Relaxed structures from a DFT study of Cd on W's site at the top of the slip by 1/2[11-1] on (112) in W (Im-3m)

They can include metastable forms and reference structures, such as a clean host or a free molecule. Learned potentials proposed many of the starting structures, and made any amorphous part.

A guest at one site (CdW101), relaxed in r2SCAN with the slip held:
102
Lattice="0 -8.9631 0 8.2331 4.4815 0 0.6495 -2.2408 22.1807" pbc="T T T"
W 0.915 -6.723 0.547
W 3.659 -6.721 0.547
W 0.916 -2.24 0.547
W 3.659 -2.242 0.547
W 6.402 -2.241 0.546
W 6.404 2.242 0.547
W 1.828 -4.482 1.838
W 4.575 -4.482 1.842
W 7.317 -4.482 1.84
W 1.831 -0.001 1.841
W 4.573 0.001 1.839
W 7.319 0 1.839
W 2.745 -6.723 3.134
W 2.745 -2.24 3.134
W 5.489 -2.238 3.133
W 8.232 -2.242 3.131
W 5.489 2.239 3.132
W 8.232 2.241 3.13
W 0.913 -8.963 4.424
W 0.915 -4.482 4.425
W 3.658 -4.482 4.421
W 6.406 -4.481 4.436
W 3.661 0 4.42
W 6.402 0 4.422
W 1.83 -6.72 5.719
W 4.575 -6.721 5.725
W 1.829 -2.243 5.718
W 4.575 -2.242 5.724
W 7.317 -2.247 5.714
W 7.317 2.247 5.714
W 2.746 -4.481 6.995
W 5.459 -4.48 6.997
W 8.241 -4.481 7.025
W 2.756 -0.001 6.981
W 5.502 -0.001 6.995
W 8.229 0 6.985
W 3.657 -6.752 8.322
W 0.908 -6.676 8.305
W 0.908 -2.286 8.304
W 3.653 -2.212 8.322
W 6.415 -2.248 8.296
W 6.414 2.247 8.294
Cd 1.835 -8.962 9.602
W 1.839 -4.483 9.563
W 4.542 -4.481 9.592
W 7.177 -4.482 9.583
W 4.725 -0.001 9.573
W 7.326 0.001 9.602
W 1.545 -6.687 11.101
W 4.309 -6.694 11.113
W 1.546 -2.278 11.099
W 4.314 -2.269 11.112
W 7.066 -2.242 11.099
W 7.072 2.243 11.1
W 2.478 -8.963 12.394
W 2.485 -4.481 12.398
W 5.228 -4.482 12.392
W 7.963 -4.482 12.401
W 5.21 0 12.363
W 7.976 0.001 12.394
W 0.649 -6.718 13.688
W 3.395 -6.721 13.692
W 6.137 -6.727 13.689
W 0.649 -2.244 13.689
W 3.396 -2.242 13.691
W 6.137 -2.237 13.69
W 1.565 -8.963 14.966
W 1.564 -4.481 14.969
W 4.312 -4.482 14.972
W 7.054 -4.481 14.967
W 4.308 0 14.959
W 7.049 0 14.962
W 2.479 -6.722 16.263
W 5.224 -6.721 16.263
W 2.479 -2.241 16.262
W 5.223 -2.241 16.262
W 7.968 -2.241 16.264
W 7.968 2.24 16.264
W 0.649 -8.963 17.554
W 3.394 -8.963 17.552
W 0.649 -4.481 17.554
W 3.393 -4.481 17.554
W 6.139 -4.482 17.557
W 6.139 0 17.554
W 1.564 -6.722 18.848
W 4.309 -6.723 18.848
W 7.054 -6.723 18.849
W 1.564 -2.241 18.848
W 4.309 -2.24 18.848
W 7.053 -2.24 18.848
W 2.479 -8.962 20.14
W 2.479 -4.481 20.14
W 5.223 -4.483 20.139
W 7.969 -4.482 20.141
W 5.223 0.001 20.14
W 7.968 0 20.14
W 0.649 -6.722 21.433
W 3.395 -6.722 21.434
W 6.138 -6.723 21.433
W 0.65 -2.241 21.435
W 3.393 -2.24 21.434
W 6.138 -2.241 21.435

A guest at one site (CdW101), relaxed in r2SCAN with the slip held:
102
Lattice="0 -8.9631 0 8.2331 4.4815 0 0.6495 -2.2408 22.1807" pbc="T T T"
W 0.917 -6.723 0.547
W 3.659 -6.723 0.543
W 0.913 -2.24 0.545
W 3.659 -2.24 0.546
W 6.401 -2.241 0.544
W 6.405 2.241 0.546
W 1.83 -4.482 1.837
W 4.573 -4.484 1.836
W 7.319 -4.48 1.836
W 1.83 0 1.838
W 4.573 0.002 1.837
W 7.319 -0.001 1.836
W 2.743 -6.722 3.131
W 2.745 -2.241 3.129
W 5.495 -2.241 3.136
W 8.229 -2.24 3.126
W 5.488 2.241 3.129
W 8.234 2.24 3.132
W 0.915 -8.968 4.422
W 0.915 -4.476 4.421
W 3.662 -4.477 4.418
W 6.4 -4.478 4.42
W 3.663 -0.004 4.419
W 6.399 -0.004 4.421
W 1.837 -6.723 5.68
W 4.575 -6.722 5.716
W 1.834 -2.24 5.717
W 4.557 -2.241 5.715
W 7.335 -2.242 5.74
W 7.305 2.241 5.707
W 2.745 -4.501 7.005
W 5.493 -4.477 6.988
W 8.227 -4.513 6.993
W 2.745 0.02 7.006
W 5.494 -0.004 6.989
W 8.228 0.032 6.992
W 3.727 -6.721 8.296
W 0.924 -2.241 8.296
W 3.663 -2.242 8.294
W 6.329 -2.239 8.294
W 6.409 2.241 8.306
Cd 0.902 -6.723 8.377
W 1.876 -9.03 9.63
W 4.551 -4.471 9.602
W 7.295 -4.462 9.565
W 1.876 -4.419 9.63
W 4.554 -0.007 9.602
W 7.292 -0.019 9.567
W 1.601 -6.723 11.106
W 4.313 -6.722 11.107
W 1.546 -2.242 11.131
W 4.292 -2.239 11.099
W 7.024 -2.239 11.117
W 7.075 2.239 11.081
W 2.478 -8.958 12.393
W 2.479 -4.488 12.392
W 5.226 -4.489 12.395
W 7.966 -4.479 12.389
W 5.225 0.007 12.396
W 7.966 -0.002 12.39
W 0.652 -6.722 13.682
W 3.396 -6.723 13.687
W 6.142 -6.722 13.684
W 0.647 -2.241 13.698
W 3.392 -2.241 13.691
W 6.134 -2.24 13.685
W 1.563 -8.96 14.97
W 1.563 -4.484 14.972
W 4.31 -4.48 14.969
W 7.054 -4.481 14.968
W 4.309 -0.001 14.969
W 7.053 -0.001 14.97
W 2.479 -6.722 16.259
W 5.224 -6.722 16.26
W 2.48 -2.241 16.262
W 5.224 -2.242 16.261
W 7.967 -2.241 16.258
W 7.967 2.241 16.261
W 0.649 -8.963 17.554
W 3.395 -8.963 17.555
W 0.649 -4.482 17.554
W 3.394 -4.482 17.556
W 6.138 -4.482 17.555
W 6.138 0.001 17.554
W 1.564 -6.722 18.846
W 4.308 -6.722 18.847
W 7.053 -6.723 18.846
W 1.565 -2.241 18.846
W 4.309 -2.241 18.847
W 7.053 -2.24 18.847
W 2.478 -8.963 20.14
W 2.479 -4.482 20.14
W 5.224 -4.482 20.139
W 7.969 -4.481 20.141
W 5.223 0 20.142
W 7.968 0.001 20.14
W 0.649 -6.722 21.434
W 3.394 -6.721 21.431
W 6.139 -6.722 21.432
W 0.65 -2.241 21.433
W 3.394 -2.242 21.431
W 6.138 -2.241 21.432

A guest at one site (CdW101), relaxed in r2SCAN with the slip held:
102
Lattice="0 -8.9631 0 8.2331 4.4815 0 0.6495 -2.2408 22.1807" pbc="T T T"
W 0.915 -6.723 0.543
W 3.66 -6.721 0.544
W 0.915 -2.24 0.543
W 3.66 -2.242 0.544
W 6.403 -2.239 0.543
W 6.403 2.238 0.542
W 1.828 -4.482 1.837
W 4.575 -4.482 1.836
W 7.323 -4.481 1.844
W 1.826 0 1.83
W 4.575 0 1.832
W 7.317 0 1.837
W 2.744 -6.718 3.124
W 2.745 -2.245 3.124
W 5.494 -2.245 3.126
W 8.228 -2.245 3.123
W 5.494 2.246 3.126
W 8.228 2.245 3.123
W 0.921 -8.964 4.445
W 0.905 -4.481 4.415
W 3.665 -4.482 4.419
W 6.383 -4.481 4.428
W 3.672 0 4.375
W 6.408 0 4.421
W 1.822 -6.672 5.695
W 4.574 -6.743 5.731
W 1.823 -2.289 5.695
W 4.574 -2.221 5.73
W 7.326 -2.245 5.715
W 7.325 2.245 5.715
W 2.746 -4.482 7
W 5.484 -4.481 7.005
W 8.17 -4.481 6.995
Cd 2.742 0 7.01
W 5.553 -0.001 7.006
W 8.237 0 7.011
W 0.914 -6.74 8.285
W 3.668 -6.679 8.338
W 3.668 -2.284 8.336
W 0.913 -2.224 8.287
W 6.395 -2.24 8.315
W 6.396 2.24 8.315
W 1.804 -8.96 9.632
W 1.838 -4.483 9.595
W 4.581 -4.481 9.611
W 7.324 -4.48 9.601
W 4.554 -0.002 9.574
W 7.343 -0.001 9.599
W 1.561 -6.726 11.101
W 4.315 -6.732 11.107
W 1.563 -2.238 11.102
W 4.318 -2.231 11.108
W 7.048 -2.24 11.11
W 7.047 2.242 11.107
W 2.474 -8.964 12.397
W 2.484 -4.482 12.382
W 5.223 -4.482 12.4
W 7.97 -4.482 12.393
W 5.221 0.001 12.385
W 7.969 0 12.39
W 0.649 -6.721 13.69
W 3.393 -6.723 13.688
W 6.139 -6.723 13.692
W 0.649 -2.242 13.689
W 3.395 -2.24 13.688
W 6.139 -2.241 13.692
W 1.563 -8.963 14.97
W 1.566 -4.481 14.967
W 4.309 -4.481 14.969
W 7.054 -4.482 14.969
W 4.308 0 14.97
W 7.052 0.001 14.966
W 2.478 -6.722 16.261
W 5.223 -6.722 16.261
W 2.478 -2.241 16.262
W 5.224 -2.24 16.261
W 7.968 -2.24 16.262
W 7.969 2.24 16.262
W 0.65 -8.963 17.554
W 3.394 -8.962 17.554
W 0.65 -4.482 17.552
W 3.394 -4.482 17.553
W 6.138 -4.483 17.554
W 6.138 0.001 17.554
W 1.565 -6.722 18.847
W 4.308 -6.723 18.847
W 7.053 -6.723 18.845
W 1.565 -2.241 18.847
W 4.308 -2.241 18.847
W 7.053 -2.241 18.847
W 2.479 -8.964 20.14
W 2.479 -4.481 20.139
W 5.224 -4.483 20.137
W 7.968 -4.481 20.139
W 5.223 0.001 20.138
W 7.968 0 20.139
W 0.651 -6.722 21.432
W 3.393 -6.722 21.432
W 6.138 -6.722 21.434
W 0.647 -2.241 21.432
W 3.395 -2.241 21.433
W 6.139 -2.241 21.431

A guest at one site (CdW101), relaxed in r2SCAN with the slip held:
102
Lattice="0 -8.9631 0 8.2331 4.4815 0 0.6495 -2.2408 22.1807" pbc="T T T"
Cd 0.915 -6.723 0.548
W 3.72 -6.723 0.549
W 0.915 -2.241 0.548
W 3.663 -2.241 0.54
W 6.343 -2.24 0.547
W 6.4 2.241 0.556
W 7.32 -4.462 1.833
W 7.32 -0.019 1.833
W 4.563 -4.482 1.851
W 1.839 -4.431 1.869
W 1.839 -0.051 1.868
W 4.563 0.001 1.851
W 2.733 -6.722 3.12
W 2.753 -2.241 3.146
W 5.486 -2.241 3.141
W 5.51 2.241 3.136
W 8.228 2.24 3.144
W 8.222 -2.24 3.193
W 0.915 -8.968 4.439
W 0.915 -4.476 4.439
W 3.664 -4.487 4.439
W 6.398 -4.487 4.437
W 3.665 0.005 4.439
W 6.399 0.006 4.437
W 1.835 -6.723 5.734
W 4.568 -6.722 5.719
W 1.831 -2.241 5.726
W 4.576 -2.241 5.725
W 7.317 -2.241 5.73
W 7.317 2.241 5.728
W 2.745 -4.482 7.006
W 5.488 -4.479 7.009
W 8.233 -4.481 7.007
W 2.745 0 7.007
W 5.488 -0.002 7.008
W 8.233 0 7.007
W 0.917 -6.723 8.301
W 3.664 -6.721 8.303
W 0.913 -2.241 8.305
W 3.655 -2.241 8.306
W 6.403 -2.24 8.309
W 6.403 2.24 8.302
W 1.83 -8.962 9.59
W 1.829 -4.482 9.592
W 4.572 -4.481 9.591
W 7.32 -4.483 9.595
W 4.577 -0.002 9.593
W 7.317 0.002 9.591
W 1.56 -6.722 11.098
W 4.307 -6.72 11.096
W 1.566 -2.242 11.097
W 4.31 -2.242 11.096
W 7.051 -2.239 11.099
W 7.057 2.238 11.097
W 2.48 -8.963 12.384
W 2.478 -4.481 12.386
W 5.226 -4.482 12.384
W 7.968 -4.481 12.386
W 5.221 0 12.388
W 7.968 0.001 12.388
W 0.649 -6.723 13.684
W 3.394 -6.72 13.682
W 6.138 -6.722 13.683
W 0.65 -2.24 13.684
W 3.395 -2.244 13.681
W 6.137 -2.24 13.684
W 1.567 -8.963 14.963
W 1.563 -4.482 14.963
W 4.309 -4.482 14.965
W 7.051 -4.481 14.964
W 4.309 0 14.96
W 7.054 0 14.962
W 2.479 -6.722 16.256
W 5.223 -6.725 16.254
W 2.48 -2.241 16.256
W 5.223 -2.238 16.255
W 7.968 -2.242 16.255
W 7.968 2.242 16.255
W 0.644 -8.963 17.543
W 3.395 -8.963 17.545
W 3.395 -4.482 17.548
W 0.648 -4.481 17.551
W 6.143 -4.482 17.557
W 6.138 0 17.551
W 1.564 -6.716 18.837
W 4.314 -6.717 18.838
W 7.047 -6.717 18.837
W 1.564 -2.248 18.837
W 4.314 -2.246 18.838
W 7.048 -2.246 18.837
W 2.489 -8.963 20.083
W 2.485 -4.481 20.132
W 5.202 -4.481 20.141
W 5.227 0 20.134
W 7.959 0 20.131
W 7.978 -4.481 20.156
W 0.641 -6.672 21.409
W 3.392 -6.743 21.443
W 6.149 -6.723 21.426
W 0.642 -2.29 21.407
W 3.391 -2.22 21.444
W 6.149 -2.241 21.425

A guest at one site (CdW101), relaxed in r2SCAN with the slip held:
102
Lattice="0 -8.9631 0 8.2331 4.4815 0 0.6495 -2.2408 22.1807" pbc="T T T"
W 6.406 -2.22 0.54
W 6.407 2.221 0.539
W 0.924 -6.773 0.574
W 3.648 -6.722 0.557
W 0.923 -2.191 0.575
W 3.648 -2.241 0.557
W 1.82 -4.482 1.826
W 4.597 -4.481 1.842
W 7.313 -4.482 1.85
W 4.57 0 1.848
W 1.838 0 1.852
W 7.307 0 1.899
W 2.75 -6.717 3.145
W 2.75 -2.246 3.145
W 5.483 -2.247 3.144
W 8.233 -2.247 3.145
W 5.483 2.246 3.143
W 8.233 2.247 3.146
W 0.917 -8.964 4.431
W 0.919 -4.482 4.439
W 3.653 -4.481 4.425
W 6.402 -4.481 4.433
W 3.661 0 4.431
W 6.404 0 4.436
W 1.829 -6.721 5.727
W 4.574 -6.725 5.728
W 1.83 -2.242 5.727
W 4.574 -2.238 5.728
W 7.318 -2.241 5.727
W 7.318 2.241 5.727
W 2.747 -4.482 7.004
W 5.489 -4.481 7.003
W 8.234 -4.481 7.006
W 2.743 0 7.006
W 5.489 0 7.008
W 8.231 0 7.005
W 0.915 -6.723 8.303
W 3.66 -6.722 8.305
W 0.916 -2.241 8.303
W 3.657 -2.241 8.304
W 6.403 -2.243 8.307
W 6.403 2.244 8.307
W 1.831 -8.963 9.59
W 1.829 -4.483 9.591
W 4.568 -4.48 9.591
W 7.318 -4.481 9.591
W 4.576 -0.001 9.589
W 7.321 0 9.59
W 1.562 -6.723 11.098
W 4.307 -6.721 11.1
W 1.564 -2.241 11.097
W 4.314 -2.243 11.097
W 7.054 -2.239 11.098
W 7.051 2.24 11.098
W 2.479 -8.966 12.382
W 2.479 -4.479 12.381
W 5.225 -4.481 12.384
W 7.967 -4.481 12.386
W 5.223 -0.001 12.384
W 7.968 0.001 12.385
W 0.652 -6.722 13.683
W 3.394 -6.722 13.681
W 6.139 -6.723 13.683
W 0.649 -2.241 13.683
W 3.394 -2.241 13.685
W 6.136 -2.24 13.684
W 1.565 -8.964 14.961
W 1.565 -4.481 14.961
W 4.308 -4.484 14.96
W 7.053 -4.481 14.961
W 4.308 0.003 14.96
W 7.053 -0.001 14.961
W 7.964 -2.241 16.249
W 2.479 -6.722 16.252
W 5.222 -6.722 16.257
W 2.48 -2.241 16.255
W 5.229 -2.241 16.263
W 7.966 2.241 16.257
W 0.649 -8.97 17.543
W 3.4 -8.969 17.545
W 0.65 -4.476 17.543
W 3.399 -4.475 17.545
W 6.133 -4.476 17.543
W 6.133 -0.005 17.543
W 1.576 -6.722 18.79
W 4.313 -6.723 18.841
W 7.045 -6.723 18.837
W 1.57 -2.241 18.839
W 4.286 -2.241 18.847
W 7.063 -2.24 18.863
W 2.476 -8.943 20.149
W 2.477 -4.502 20.149
W 5.235 -4.481 20.131
W 7.96 -4.531 20.113
W 5.234 -0.001 20.131
W 7.958 0.051 20.114
Cd 0.649 -6.722 21.434
W 3.454 -6.722 21.435
W 6.134 -6.722 21.443
W 0.649 -2.241 21.434
W 3.398 -2.241 21.426
W 6.078 -2.241 21.434
